Relaxed crystal structures

PaPt5 (F-43m), relaxed in r2SCAN:
{"group": "F-43m", "cell": {"a": 7.469}, "sites": [["Pa", "4a", 0, 0, 0], ["Pt", "4c", 0.25, 0.25, 0.25], ["Pt", "16e", 0.6245, 0.6245, 0.6245]]}

NaPaPt4 (F-43m), relaxed in r2SCAN:
{"group": "F-43m", "cell": {"a": 7.559}, "sites": [["Pa", "4a", 0, 0, 0], ["Na", "4c", 0.25, 0.25, 0.25], ["Pt", "16e", 0.6244, 0.6244, 0.6244]]}

PaPt2 (I4/mmm), relaxed in r2SCAN:
{"group": "I4/mmm", "cell": {"a": 4.074, "c": 14.262}, "sites": [["Pa", "4e", 0, 0, 0.1579], ["Pt", "4c", 0, 0.5, 0], ["Pt", "4e", 0, 0, 0.3596]]}

YPaPt4 (I4mm), relaxed in r2SCAN:
{"group": "I4mm", "cell": {"a": 4.086, "c": 14}, "sites": [["Pa", "2a", 0, 0, 0.159], ["Y", "2a", 0, 0, 0.8383], ["Pt", "4b", 0, 0.5, -0.0017], ["Pt", "2a", 0, 0, 0.357], ["Pt", "2a", 0, 0, 0.6332]]}

CaPaPt4 (I4mm), relaxed in r2SCAN:
{"group": "I4mm", "cell": {"a": 4.096, "c": 13.869}, "sites": [["Pa", "2a", 0, 0, 0.16], ["Ca", "2a", 0, 0, 0.837], ["Pt", "4b", 0, 0.5, -0.0019], ["Pt", "2a", 0, 0, 0.3569], ["Pt", "2a", 0, 0, 0.6314]]}

ThPaPt4 (I4mm), relaxed in r2SCAN:
{"group": "I4mm", "cell": {"a": 4.125, "c": 14.365}, "sites": [["Pa", "2a", 0, 0, 0.157], ["Th", "2a", 0, 0, 0.8437], ["Pt", "4b", 0, 0.5, 0.0049], ["Pt", "2a", 0, 0, 0.3605], ["Pt", "2a", 0, 0, 0.638]]}

LuPaPt4 (I4mm), relaxed in r2SCAN:
{"group": "I4mm", "cell": {"a": 4.064, "c": 13.876}, "sites": [["Pa", "2a", 0, 0, 0.162], ["Lu", "2a", 0, 0, 0.8396], ["Pt", "4b", 0, 0.5, -0.0024], ["Pt", "2a", 0, 0, 0.3578], ["Pt", "2a", 0, 0, 0.6353]]}

PaZrPt4 (I4mm), relaxed in r2SCAN:
{"group": "I4mm", "cell": {"a": 4.021, "c": 13.89}, "sites": [["Pa", "2a", 0, 0, 0.163], ["Zr", "2a", 0, 0, 0.8415], ["Pt", "4b", 0, 0.5, -0.0039], ["Pt", "2a", 0, 0, 0.3579], ["Pt", "2a", 0, 0, 0.6389]]}

PaHfPt4 (I4mm), relaxed in r2SCAN:
{"group": "I4mm", "cell": {"a": 4.011, "c": 13.862}, "sites": [["Pa", "2a", 0, 0, 0.167], ["Hf", "2a", 0, 0, 0.8453], ["Pt", "4b", 0, 0.5, -0.0011], ["Pt", "2a", 0, 0, 0.3611], ["Pt", "2a", 0, 0, 0.6428]]}

YPaPt4 (P4/mmm), relaxed in r2SCAN:
{"group": "P4/mmm", "cell": {"a": 4.072, "c": 14.1}, "sites": [["Pa", "2g", 0, 0, 0.1646], ["Y", "2h", 0.5, 0.5, 0.3436], ["Pt", "2f", 0, 0.5, 0], ["Pt", "2e", 0, 0.5, 0.5], ["Pt", "2h", 0.5, 0.5, 0.1361], ["Pt", "2g", 0, 0, 0.3583]]}

YPaPt4 (Amm2), relaxed in r2SCAN:
{"group": "Amm2", "cell": {"a": 5.67, "b": 4.207, "c": 9.754}, "sites": [["Pa", "2a", 0, 0, 0.33], ["Y", "2b", 0.5, 0, 0.6899], ["Pt", "2a", 0, 0, 0.6318], ["Pt", "2b", 0.5, 0, 0.3906], ["Pt", "4c", 0.2456, 0, 0.0006]]}

YPaPt4 (Cmcm), relaxed in r2SCAN:
{"group": "Cmcm", "cell": {"a": 5.735, "b": 14.162, "c": 5.757}, "sites": [["Pa", "4c", 0, 0.4071, 0.25], ["Y", "4c", 0, 0.0876, 0.25], ["Pt", "8d", 0.25, 0.25, 0], ["Pt", "4c", 0, 0.6082, 0.25], ["Pt", "4c", 0, 0.8847, 0.25]]}
